Relaxed structures from a DFT study of these cases:
- Cl on S's site with added H near the interface of amorphous HfO2 on monolayer MoS2
- Cl on S's site near the interface of amorphous HfO2 on monolayer MoS2

They can include metastable forms and reference structures, such as a clean host or a free molecule. Learned potentials proposed many of the starting structures, and made any amorphous part.

A periodic cell (ClH8Hf46Mo16O96S31, net moment 1 μB), relaxed in HSE06+D3(BJ):
198
Lattice="12.6898 0 0 0 10.9897 0 0 0 19.6023" pbc="T T T"
S 7.755 1.404 1.486
S 10.936 1.397 1.536
S 9.335 4.121 1.529
S 12.523 4.121 1.539
S 1.407 6.881 1.542
S 7.719 6.864 1.518
S 10.922 6.864 1.501
S 6.138 9.593 1.529
S 9.331 9.643 1.525
S 12.524 9.638 1.51
S 1.415 1.373 1.565
S 4.556 1.391 1.615
S 2.995 4.129 1.592
S 6.113 4.133 1.562
S 4.537 6.899 1.586
S 2.984 9.659 1.568
Mo 6.214 0.439 3.002
Mo 9.326 0.487 3.043
Mo 9.322 5.963 3.042
Mo 7.732 8.695 3.048
Mo 10.931 8.704 3.027
Mo 2.951 0.467 3.138
Mo 12.496 0.461 3.079
Mo 1.397 3.211 3.11
Mo 4.56 3.243 3.14
Mo 7.733 3.229 3.06
Mo 10.921 3.225 3.076
Mo 2.971 5.971 3.111
Mo 6.148 5.972 3.087
Mo 12.502 5.963 3.062
Mo 1.394 8.712 3.074
Mo 4.553 8.72 3.11
S 9.334 9.61 4.538
S 1.339 1.374 4.636
S 7.733 1.389 4.584
S 10.883 1.382 4.602
S 9.322 4.147 4.596
S 6.182 4.154 4.625
S 12.491 4.151 4.618
S 1.374 6.886 4.622
S 4.571 6.887 4.641
S 7.754 6.887 4.597
S 10.897 6.882 4.566
S 2.958 9.607 4.642
S 6.175 9.639 4.608
S 12.491 9.604 4.585
S 2.965 4.16 4.66
Cl 4.443 1.46 4.832
H 9.021 10.119 6.664
H 11.251 7.444 6.942
H 8.992 3.412 7.136
O 2.447 2.041 7.234
O 12.027 2.577 7.336
O 11.858 10.668 7.253
O 9.117 10.791 7.342
H 6.266 5.442 7.441
O 12.115 7.528 7.352
Hf 10.691 1.2 7.539
O 6.695 6.304 7.549
O 1.558 4.772 7.617
O 3.594 6.628 7.643
O 5.289 3.891 7.795
O 4.263 9.813 7.825
O 8.922 2.821 7.899
O 1.863 9.793 7.956
O 5.131 1.101 8.25
Hf 3.048 0.526 8.326
Hf 1.001 2.867 8.341
Hf 3.557 4.739 8.288
O 10.973 5.019 8.335
Hf 12.618 9.301 8.399
O 7.523 8.993 8.483
Hf 0.062 5.834 8.564
Hf 3.209 8.238 8.627
Hf 6.55 2.602 8.66
Hf 5.938 10.231 8.841
O 1.248 7.534 9.056
O 7.459 0.682 9.243
O 1.015 1.125 9.302
Hf 7.167 7.063 9.255
O 10.43 0.721 9.434
O 9.066 6.435 9.434
O 10.67 8.85 9.4
Hf 9.067 10.066 9.399
O 2.924 3.219 9.589
O 7.455 4.381 9.562
Hf 9.582 4.412 9.602
O 5.259 8.092 9.564
O 0.515 4.267 9.881
O 3.682 5.543 10.176
O 3.131 0.185 10.326
O 12.172 6.555 10.448
O 0.404 9.721 10.352
O 5.919 2.542 10.524
O 11.071 3.199 10.586
O 3.023 8.294 10.746
O 8.421 8.546 10.849
O 5.753 10.577 10.773
Hf 10.187 7.357 10.932
O 8.52 2.642 11.028
O 6.456 6.22 11.072
Hf 1.138 0.529 11.193
Hf 0.843 7.959 11.173
Hf 10.274 1.571 11.32
Hf 4.585 6.986 11.288
O 8.844 10.934 11.307
Hf 7.072 1.066 11.427
O 10.234 5.351 11.369
Hf 2.935 3.99 11.465
Hf 6.823 4.16 11.559
Hf 12.173 4.679 11.632
Hf 4.01 10.204 11.862
O 1.488 5.402 11.967
O 1.774 2.3 12.1
O 11.613 8.268 12.12
O 12.018 0.772 12.193
O 4.872 4.237 12.298
O 5.189 8.605 12.485
O 2.043 10.241 12.482
Hf 8.248 9.307 12.761
O 4.529 0.637 13.045
O 6.845 2.432 13.045
O 8.171 4.686 13.038
O 9.26 7.407 12.988
O 1.496 7.881 13.023
O 3.745 6.541 13.131
O 7.112 10.88 13.173
O 9.792 1.701 13.3
O 12.296 3.59 13.364
O 9.94 9.841 13.519
O 2.772 4.026 13.687
O 12.18 6.161 13.651
Hf 1.771 6.074 13.98
Hf 11.041 7.955 14.049
Hf 11.169 0.365 14.131
Hf 1.306 2.603 14.139
O 6.012 5.967 14.196
Hf 8.527 3.029 14.284
Hf 5.007 7.751 14.329
Hf 5.891 0.906 14.443
Hf 4.629 4.481 14.446
Hf 8.046 6.299 14.398
O 7.17 8.326 14.386
Hf 1.587 9.452 14.377
O 12.243 9.598 14.527
O 1.685 0.538 14.663
O 3.542 9.103 14.83
O 4.78 2.513 15.14
O 9.994 6.194 15.132
Hf 11.561 4.794 15.17
O 12.434 1.765 15.34
O 0.928 4.564 15.317
O 10.181 3.287 15.45
O 1.335 7.539 15.367
O 7.515 1.804 15.54
O 7.809 4.549 15.512
O 3.427 5.846 15.466
O 5.696 10.316 15.656
O 10.18 0.544 15.805
O 9.95 8.72 15.873
O 2.248 2.592 16.103
O 11.982 6.532 16.436
O 5.228 7.821 16.357
O 7.837 6.957 16.475
O 5.275 4.524 16.594
Hf 7.051 8.919 16.578
O 1.633 9.677 16.634
Hf 1.269 0.722 16.707
Hf 3.876 9.514 16.839
Hf 11.219 2.091 17.027
Hf 4.22 2.456 17.096
Hf 10.173 7.128 17.11
O 11.828 4.078 17.15
Hf 0.818 7.727 17.239
O 8.069 10.535 17.157
O 3.326 0.534 17.292
Hf 1.212 3.984 17.285
Hf 7.192 5.087 17.326
Hf 10.254 10.195 17.344
O 12.063 0.132 17.404
Hf 3.789 5.989 17.439
Hf 7.738 1.564 17.509
O 1.625 5.922 17.844
O 3.048 7.916 17.795
O 5.79 1.577 17.919
O 11.616 8.468 17.928
O 0.539 2.213 18.004
O 3.236 3.999 18.038
O 7.808 3.449 18.135
O 5.628 9.475 18.129
O 9.736 1.284 18.181
O 9.161 5.67 18.218
O 8.979 8.53 18.255
O 5.653 6.092 18.514
H 5.807 10.356 18.482
H 9.531 4.885 18.628
H 5.811 6.868 19.056
H 8.877 8.412 19.2

A periodic cell (ClH8Hf46Mo16O96S31, charge -1), relaxed in HSE06+D3(BJ):
198
Lattice="12.6898 0 0 0 10.9897 0 0 0 19.6023" pbc="T T T"
S 6.813 1.564 1.441
S 3.65 1.546 1.484
S 0.468 1.56 1.52
S 9.992 1.559 1.511
S 2.055 4.303 1.527
S 5.259 4.297 1.48
S 8.392 4.292 1.501
S 11.576 4.295 1.519
S 9.99 7.045 1.491
S 0.475 7.051 1.5
S 3.634 7.077 1.514
S 6.818 7.066 1.484
S 2.065 9.818 1.5
S 11.587 9.819 1.488
S 5.211 9.857 1.493
S 8.423 9.86 1.466
Mo 2.06 0.65 3.046
Mo 5.273 0.682 2.996
Mo 8.356 0.68 2.979
Mo 6.821 3.343 2.988
Mo 3.674 3.381 3.025
Mo 2.068 6.143 3.045
Mo 5.238 6.146 3.019
Mo 8.391 6.14 3.026
Mo 11.575 6.14 3.038
Mo 0.478 8.887 3.025
Mo 3.651 8.909 3.041
Mo 6.817 8.928 2.993
Mo 9.991 8.899 3.005
Mo 11.572 0.637 3.052
Mo 0.472 3.384 3.066
Mo 9.972 3.385 3.055
S 5.269 4.277 4.539
S 6.813 7.093 4.545
S 11.577 9.777 4.547
S 8.367 9.854 4.514
S 0.463 1.548 4.589
S 9.905 1.547 4.582
S 3.698 1.564 4.554
S 2.094 4.301 4.581
S 8.36 4.269 4.563
S 11.565 4.317 4.587
S 0.482 7.056 4.572
S 3.668 7.064 4.573
S 9.966 7.067 4.551
S 2.059 9.806 4.58
S 5.276 9.866 4.553
Cl 6.483 1.742 6.266
H 10.592 7.374 6.887
H 7.703 0.111 6.999
O 1.744 1.946 7.22
H 8.57 3.297 7.231
O 11.412 2.536 7.275
O 11.438 7.453 7.336
O 11.217 10.592 7.273
H 5.552 5.4 7.432
O 8.533 10.754 7.354
Hf 10.093 1.157 7.615
O 0.853 4.729 7.606
O 5.979 6.26 7.558
O 2.882 6.615 7.623
O 4.51 3.886 7.789
O 3.544 9.742 7.827
O 8.63 2.785 8.046
O 1.144 9.695 7.982
Hf 2.298 0.437 8.336
Hf 0.338 2.816 8.326
Hf 2.819 4.746 8.293
O 4.305 1.028 8.395
O 10.276 5.009 8.363
Hf 11.892 9.208 8.417
O 6.801 8.971 8.475
Hf 5.717 2.521 8.561
Hf 12.05 5.777 8.578
Hf 2.494 8.186 8.657
Hf 5.197 10.171 8.877
O 0.545 7.461 9.095
Hf 6.46 7.053 9.24
O 6.739 0.601 9.251
O 0.299 1.081 9.312
O 9.949 8.753 9.393
Hf 8.373 10.02 9.384
O 9.825 0.601 9.502
O 6.763 4.2 9.499
O 8.318 6.339 9.464
O 2.226 3.183 9.583
Hf 8.882 4.32 9.597
O 4.546 8.051 9.588
O 12.52 4.211 9.893
O 2.916 5.531 10.18
O 2.384 0.094 10.35
O 12.371 9.655 10.37
O 5.203 2.457 10.54
O 11.459 6.495 10.466
O 10.385 3.122 10.602
O 2.317 8.235 10.788
O 7.699 8.481 10.838
O 5.024 10.511 10.809
Hf 9.466 7.275 10.93
O 5.739 6.122 11.005
O 7.83 2.578 11.088
Hf 0.413 0.461 11.2
Hf 0.128 7.896 11.195
Hf 9.571 1.501 11.344
Hf 3.885 6.91 11.304
O 8.142 10.865 11.305
Hf 6.361 1.008 11.405
O 9.534 5.279 11.395
Hf 2.201 3.94 11.453
Hf 6.11 4.066 11.505
Hf 11.462 4.614 11.632
Hf 3.276 10.121 11.877
O 0.766 5.356 11.985
O 1.051 2.245 12.1
O 10.887 8.202 12.129
O 11.313 0.712 12.238
O 4.146 4.208 12.27
O 4.491 8.532 12.49
O 1.305 10.174 12.503
Hf 7.529 9.25 12.748
O 7.431 4.626 13.027
O 8.534 7.344 12.982
O 0.774 7.82 13.048
O 3.771 0.542 13.091
O 6.109 2.366 13.05
O 3.027 6.486 13.147
O 6.391 10.819 13.165
O 9.081 1.623 13.328
O 11.579 3.537 13.378
O 9.216 9.775 13.529
O 2.053 3.963 13.687
O 11.468 6.11 13.678
Hf 1.052 6.013 13.995
Hf 0.583 2.541 14.14
Hf 10.314 7.892 14.05
Hf 10.451 0.293 14.153
O 5.293 5.914 14.192
Hf 7.802 2.967 14.266
Hf 4.293 7.696 14.335
Hf 5.171 0.843 14.432
Hf 3.912 4.424 14.427
Hf 7.327 6.233 14.386
O 6.458 8.267 14.386
Hf 0.864 9.389 14.396
O 11.519 9.521 14.55
O 0.956 0.475 14.676
O 2.824 9.044 14.838
O 4.065 2.462 15.129
O 9.276 6.143 15.132
Hf 10.84 4.735 15.179
O 11.711 1.706 15.348
O 0.209 4.502 15.326
O 0.625 7.475 15.391
O 6.802 1.742 15.537
O 9.456 3.233 15.451
O 7.092 4.488 15.504
O 2.708 5.773 15.471
O 4.987 10.253 15.661
O 9.459 0.481 15.826
O 9.214 8.668 15.891
O 1.529 2.53 16.104
O 4.515 7.76 16.357
O 11.264 6.467 16.458
O 7.118 6.894 16.473
O 4.56 4.465 16.59
Hf 6.345 8.858 16.57
O 0.915 9.619 16.649
Hf 0.551 0.663 16.716
Hf 3.168 9.455 16.843
Hf 10.497 2.033 17.031
Hf 3.504 2.401 17.084
Hf 9.455 7.073 17.114
O 11.109 4.017 17.156
O 7.35 10.472 17.18
O 2.613 0.474 17.29
Hf 0.496 3.924 17.29
Hf 6.471 5.029 17.316
Hf 0.102 7.666 17.258
O 11.345 0.077 17.416
Hf 3.073 5.928 17.442
Hf 9.535 10.138 17.369
Hf 7.018 1.506 17.504
O 2.335 7.857 17.793
O 5.071 1.524 17.903
O 0.912 5.859 17.857
O 10.901 8.417 17.93
O 12.512 2.157 18.006
O 2.523 3.936 18.034
O 7.092 3.393 18.123
O 4.924 9.38 18.131
O 9.014 1.228 18.188
O 8.439 5.613 18.209
O 8.27 8.464 18.276
O 4.932 6.042 18.508
H 5.116 10.236 18.53
H 8.805 4.83 18.625
H 5.093 6.817 19.052
H 8.139 8.29 19.209

A periodic cell (ClH8Hf46Mo16O96S31, charge -1), relaxed in HSE06+D3(BJ):
198
Lattice="12.6898 0 0 0 10.9897 0 0 0 19.6023" pbc="T T T"
S 0.614 1.478 1.545
S 10.18 1.508 1.486
S 11.704 4.205 1.541
S 10.097 6.908 1.505
S 0.6 6.957 1.532
S 6.911 6.951 1.539
S 8.517 9.668 1.47
S 11.725 9.714 1.49
S 3.781 1.469 1.617
S 6.896 1.476 1.612
S 2.185 4.216 1.583
S 5.361 4.193 1.609
S 8.477 4.168 1.597
S 3.747 7.004 1.589
S 2.197 9.737 1.552
S 5.33 9.786 1.617
Mo 8.593 0.538 2.896
Mo 10.123 8.77 2.996
Mo 11.703 0.55 3.051
Mo 2.154 0.563 3.114
Mo 0.587 3.301 3.101
Mo 3.749 3.313 3.136
Mo 10.122 3.291 3.086
Mo 8.5 6.038 3.076
Mo 11.696 6.041 3.062
Mo 2.17 6.057 3.1
Mo 5.338 6.068 3.101
Mo 0.597 8.795 3.053
Mo 3.752 8.826 3.124
Mo 6.928 8.79 3.062
Mo 5.337 0.592 3.204
Mo 6.902 3.277 3.182
S 8.541 9.745 4.494
S 11.684 9.686 4.545
S 10.034 1.427 4.581
S 0.539 1.46 4.62
S 8.542 4.222 4.643
S 11.687 4.231 4.618
S 0.577 6.975 4.609
S 3.751 6.982 4.639
S 6.939 6.983 4.615
S 10.093 6.975 4.566
S 2.14 9.712 4.639
S 3.689 1.485 4.677
S 2.16 4.236 4.656
S 5.317 4.276 4.656
S 5.371 9.691 4.661
Cl 6.631 1.647 5.087
H 8.267 10.116 6.629
H 10.595 7.432 6.821
H 8.234 3.393 7.13
O 1.706 2.03 7.243
O 11.398 7.51 7.346
O 11.124 10.658 7.266
O 8.375 10.751 7.343
O 11.273 2.568 7.361
H 5.508 5.419 7.433
Hf 9.94 1.183 7.497
O 0.805 4.752 7.627
O 5.931 6.28 7.561
O 2.845 6.605 7.655
O 4.533 3.87 7.81
O 3.514 9.784 7.829
O 8.175 2.814 7.904
O 1.116 9.766 7.968
Hf 2.303 0.504 8.318
O 4.374 1.075 8.266
Hf 0.252 2.845 8.345
Hf 2.802 4.716 8.286
O 10.224 5.002 8.342
Hf 11.87 9.28 8.396
O 6.77 8.966 8.487
Hf 5.799 2.576 8.64
Hf 12.001 5.815 8.562
Hf 2.459 8.215 8.634
Hf 5.188 10.206 8.841
O 0.502 7.507 9.073
O 6.708 0.654 9.237
O 0.273 1.103 9.305
Hf 6.415 7.039 9.258
O 9.664 0.712 9.409
O 8.312 6.408 9.435
O 9.924 8.826 9.403
Hf 8.321 10.044 9.383
O 2.176 3.199 9.598
O 6.703 4.356 9.561
Hf 8.829 4.385 9.595
O 4.508 8.069 9.573
O 12.459 4.246 9.889
O 2.924 5.525 10.179
O 2.384 0.158 10.324
O 11.419 6.532 10.45
O 12.344 9.698 10.355
O 5.176 2.514 10.516
O 10.322 3.178 10.585
O 2.274 8.274 10.756
O 7.671 8.52 10.849
O 5.006 10.551 10.776
Hf 9.435 7.333 10.929
O 7.773 2.617 11.023
O 5.704 6.194 11.075
Hf 0.393 0.503 11.191
Hf 0.09 7.936 11.176
Hf 9.526 1.542 11.302
Hf 3.834 6.96 11.292
O 8.095 10.907 11.299
Hf 6.326 1.042 11.418
O 9.481 5.327 11.37
Hf 2.178 3.973 11.464
Hf 6.07 4.13 11.551
Hf 11.419 4.657 11.629
Hf 3.259 10.174 11.857
O 0.732 5.386 11.973
O 1.023 2.276 12.103
O 10.861 8.243 12.121
O 11.267 0.748 12.183
O 4.117 4.21 12.294
O 4.439 8.58 12.49
O 1.294 10.216 12.485
Hf 7.494 9.28 12.758
O 6.091 2.404 13.038
O 7.417 4.658 13.033
O 8.508 7.38 12.989
O 0.745 7.859 13.028
O 3.772 0.598 13.055
O 2.992 6.516 13.133
O 6.361 10.855 13.171
O 9.041 1.675 13.287
O 11.544 3.57 13.364
O 9.187 9.816 13.512
O 2.017 4.005 13.689
O 11.427 6.141 13.659
Hf 1.017 6.053 13.985
Hf 10.415 0.343 14.122
Hf 0.552 2.58 14.139
Hf 10.286 7.931 14.051
O 5.259 5.942 14.19
Hf 7.773 3 14.277
Hf 4.256 7.726 14.334
Hf 5.138 0.871 14.446
Hf 3.875 4.459 14.444
Hf 7.293 6.271 14.396
O 6.418 8.297 14.387
Hf 0.836 9.428 14.382
O 11.49 9.576 14.52
O 0.931 0.513 14.662
O 2.788 9.073 14.841
O 4.026 2.486 15.13
O 9.241 6.165 15.133
Hf 10.806 4.768 15.173
O 11.677 1.74 15.332
O 0.174 4.541 15.319
O 9.427 3.26 15.442
O 0.572 7.516 15.372
O 6.763 1.775 15.534
O 7.051 4.518 15.505
O 2.673 5.826 15.466
O 4.94 10.286 15.669
O 9.426 0.515 15.794
O 9.197 8.688 15.864
O 1.49 2.567 16.098
O 11.226 6.5 16.449
O 4.477 7.789 16.359
O 7.085 6.92 16.469
O 4.519 4.5 16.58
Hf 6.303 8.879 16.598
O 0.878 9.652 16.637
Hf 0.513 0.696 16.705
Hf 3.13 9.49 16.848
Hf 10.462 2.062 17.025
Hf 3.463 2.434 17.087
O 11.072 4.048 17.146
Hf 9.416 7.1 17.114
O 7.312 10.51 17.139
Hf 0.061 7.702 17.247
O 2.571 0.509 17.286
Hf 0.456 3.958 17.288
Hf 6.44 5.054 17.327
Hf 9.495 10.17 17.339
O 11.306 0.105 17.392
Hf 3.035 5.965 17.444
Hf 6.975 1.533 17.506
O 0.871 5.897 17.84
O 2.291 7.89 17.788
O 5.03 1.562 17.899
O 10.852 8.447 17.921
O 12.471 2.184 17.993
O 2.48 3.974 18.027
O 7.066 3.417 18.116
O 4.883 9.402 18.147
O 8.976 1.246 18.166
O 8.397 5.645 18.218
O 8.202 8.503 18.23
O 4.893 6.033 18.517
H 5.071 10.229 18.603
H 8.754 4.892 18.693
H 5.041 6.721 19.171
H 8.109 8.447 19.184

A periodic cell (ClH8Hf46Mo16O96S31, charge -2, net moment 1 μB), relaxed in HSE06+D3(BJ):
198
Lattice="12.6898 0 0 0 10.9897 0 0 0 19.6023" pbc="T T T"
S 3.592 1.535 1.444
S 6.808 1.505 1.437
S 0.452 1.529 1.517
S 10.021 1.542 1.496
S 2.032 4.269 1.521
S 5.229 4.254 1.465
S 8.406 4.252 1.493
S 11.571 4.264 1.518
S 0.462 7.018 1.494
S 3.618 7.025 1.503
S 6.812 7.013 1.485
S 9.983 7 1.488
S 2.052 9.78 1.488
S 5.216 9.764 1.478
S 8.405 9.782 1.463
S 11.577 9.785 1.486
Mo 5.19 0.64 2.936
Mo 2.045 0.62 3.032
Mo 8.41 0.645 2.952
Mo 3.647 3.348 3.018
Mo 6.81 3.31 2.963
Mo 2.052 6.105 3.038
Mo 5.224 6.094 3.009
Mo 8.386 6.09 3.022
Mo 11.569 6.105 3.037
Mo 0.469 8.853 3.018
Mo 3.639 8.859 3.022
Mo 6.806 8.861 3.003
Mo 9.985 8.85 2.998
Mo 11.568 0.607 3.053
Mo 0.461 3.352 3.065
Mo 9.977 3.354 3.06
S 3.679 1.53 4.545
S 5.255 4.224 4.528
S 6.8 7.028 4.543
S 11.567 9.738 4.54
S 5.246 9.834 4.529
S 8.372 9.813 4.497
S 0.461 1.511 4.585
S 9.909 1.517 4.595
S 8.345 4.22 4.559
S 2.08 4.271 4.577
S 11.563 4.289 4.589
S 0.474 7.026 4.566
S 3.657 7.021 4.559
S 9.958 7.026 4.55
S 2.057 9.77 4.562
Cl 6.468 1.688 6.284
H 10.652 7.398 6.814
H 7.704 0.031 6.953
O 1.747 1.976 7.241
H 8.535 3.32 7.215
O 11.399 2.554 7.304
O 11.456 7.476 7.338
O 11.226 10.625 7.288
H 5.55 5.414 7.421
O 8.533 10.728 7.356
Hf 10.067 1.176 7.566
O 0.852 4.742 7.619
O 5.969 6.272 7.576
O 2.884 6.622 7.644
O 4.516 3.892 7.803
O 3.546 9.759 7.839
O 8.607 2.814 8.034
O 1.147 9.714 7.994
Hf 2.303 0.459 8.342
Hf 0.33 2.832 8.339
Hf 2.822 4.749 8.296
O 4.307 1.045 8.415
O 10.283 5.027 8.369
Hf 11.895 9.231 8.416
O 6.801 8.981 8.485
Hf 5.734 2.529 8.555
Hf 12.055 5.798 8.577
Hf 2.496 8.202 8.661
Hf 5.201 10.188 8.879
O 0.549 7.477 9.106
Hf 6.463 7.065 9.247
O 6.744 0.61 9.262
O 0.312 1.096 9.324
O 9.957 8.773 9.404
Hf 8.377 10.036 9.38
O 9.801 0.637 9.474
O 6.767 4.22 9.506
O 8.324 6.356 9.466
O 2.228 3.198 9.599
Hf 8.886 4.336 9.594
O 4.549 8.064 9.595
O 12.523 4.231 9.902
O 2.924 5.541 10.188
O 2.393 0.108 10.358
O 12.375 9.673 10.375
O 5.215 2.468 10.541
O 11.463 6.512 10.47
O 10.388 3.142 10.604
O 2.32 8.251 10.793
O 7.702 8.492 10.845
O 5.031 10.521 10.815
Hf 9.47 7.292 10.932
O 5.743 6.136 11.015
O 7.835 2.59 11.085
Hf 0.424 0.476 11.206
Hf 0.13 7.914 11.198
Hf 9.575 1.513 11.33
Hf 3.889 6.925 11.305
O 8.15 10.877 11.309
Hf 6.369 1.02 11.407
O 9.537 5.296 11.397
Hf 2.208 3.958 11.461
Hf 6.116 4.077 11.507
Hf 11.464 4.632 11.635
Hf 3.284 10.135 11.883
O 0.769 5.371 11.993
O 1.059 2.259 12.109
O 10.892 8.218 12.133
O 11.316 0.727 12.228
O 4.152 4.213 12.277
O 4.496 8.545 12.495
O 1.313 10.186 12.509
Hf 7.534 9.262 12.752
O 7.44 4.635 13.028
O 8.54 7.356 12.986
O 3.78 0.552 13.098
O 6.118 2.376 13.055
O 3.03 6.498 13.145
O 0.778 7.835 13.052
O 6.398 10.832 13.171
O 9.087 1.64 13.32
O 11.585 3.554 13.38
O 9.222 9.789 13.528
O 2.058 3.981 13.695
O 11.472 6.126 13.683
Hf 1.056 6.029 14
Hf 10.456 0.311 14.145
Hf 0.587 2.558 14.145
Hf 10.317 7.907 14.056
O 5.298 5.926 14.187
Hf 7.806 2.975 14.272
Hf 4.297 7.706 14.338
Hf 5.18 0.854 14.443
Hf 3.918 4.438 14.434
Hf 7.332 6.243 14.387
O 6.462 8.277 14.387
Hf 0.868 9.403 14.402
O 11.524 9.54 14.545
O 0.96 0.49 14.676
O 2.827 9.054 14.842
O 4.066 2.472 15.129
O 9.281 6.153 15.135
Hf 10.844 4.749 15.184
O 11.714 1.721 15.345
O 0.215 4.52 15.331
O 9.462 3.246 15.449
O 0.62 7.491 15.395
O 6.807 1.756 15.548
O 7.093 4.498 15.501
O 2.716 5.799 15.471
O 4.988 10.262 15.664
O 9.465 0.493 15.815
O 9.224 8.675 15.882
O 1.528 2.546 16.105
O 4.52 7.768 16.355
O 11.265 6.478 16.468
O 7.126 6.9 16.467
O 4.564 4.481 16.579
Hf 6.352 8.861 16.584
O 0.916 9.634 16.649
Hf 0.553 0.678 16.716
Hf 3.176 9.472 16.846
Hf 10.499 2.046 17.032
Hf 3.504 2.419 17.085
Hf 9.455 7.086 17.122
O 11.113 4.029 17.154
O 7.353 10.488 17.157
O 2.615 0.488 17.282
Hf 0.499 3.941 17.297
Hf 6.48 5.038 17.32
Hf 0.103 7.682 17.265
O 11.348 0.09 17.406
Hf 3.08 5.949 17.447
Hf 9.535 10.153 17.362
Hf 7.013 1.512 17.524
O 2.335 7.873 17.785
O 5.065 1.547 17.898
O 0.915 5.877 17.853
O 10.895 8.435 17.927
O 12.512 2.17 18.001
O 2.526 3.958 18.025
O 7.105 3.401 18.112
O 4.929 9.367 18.126
O 9.019 1.23 18.176
O 8.436 5.626 18.206
O 8.251 8.481 18.25
O 4.942 6.04 18.494
H 5.123 10.166 18.626
H 8.787 4.884 18.705
H 5.101 6.726 19.147
H 8.128 8.396 19.198
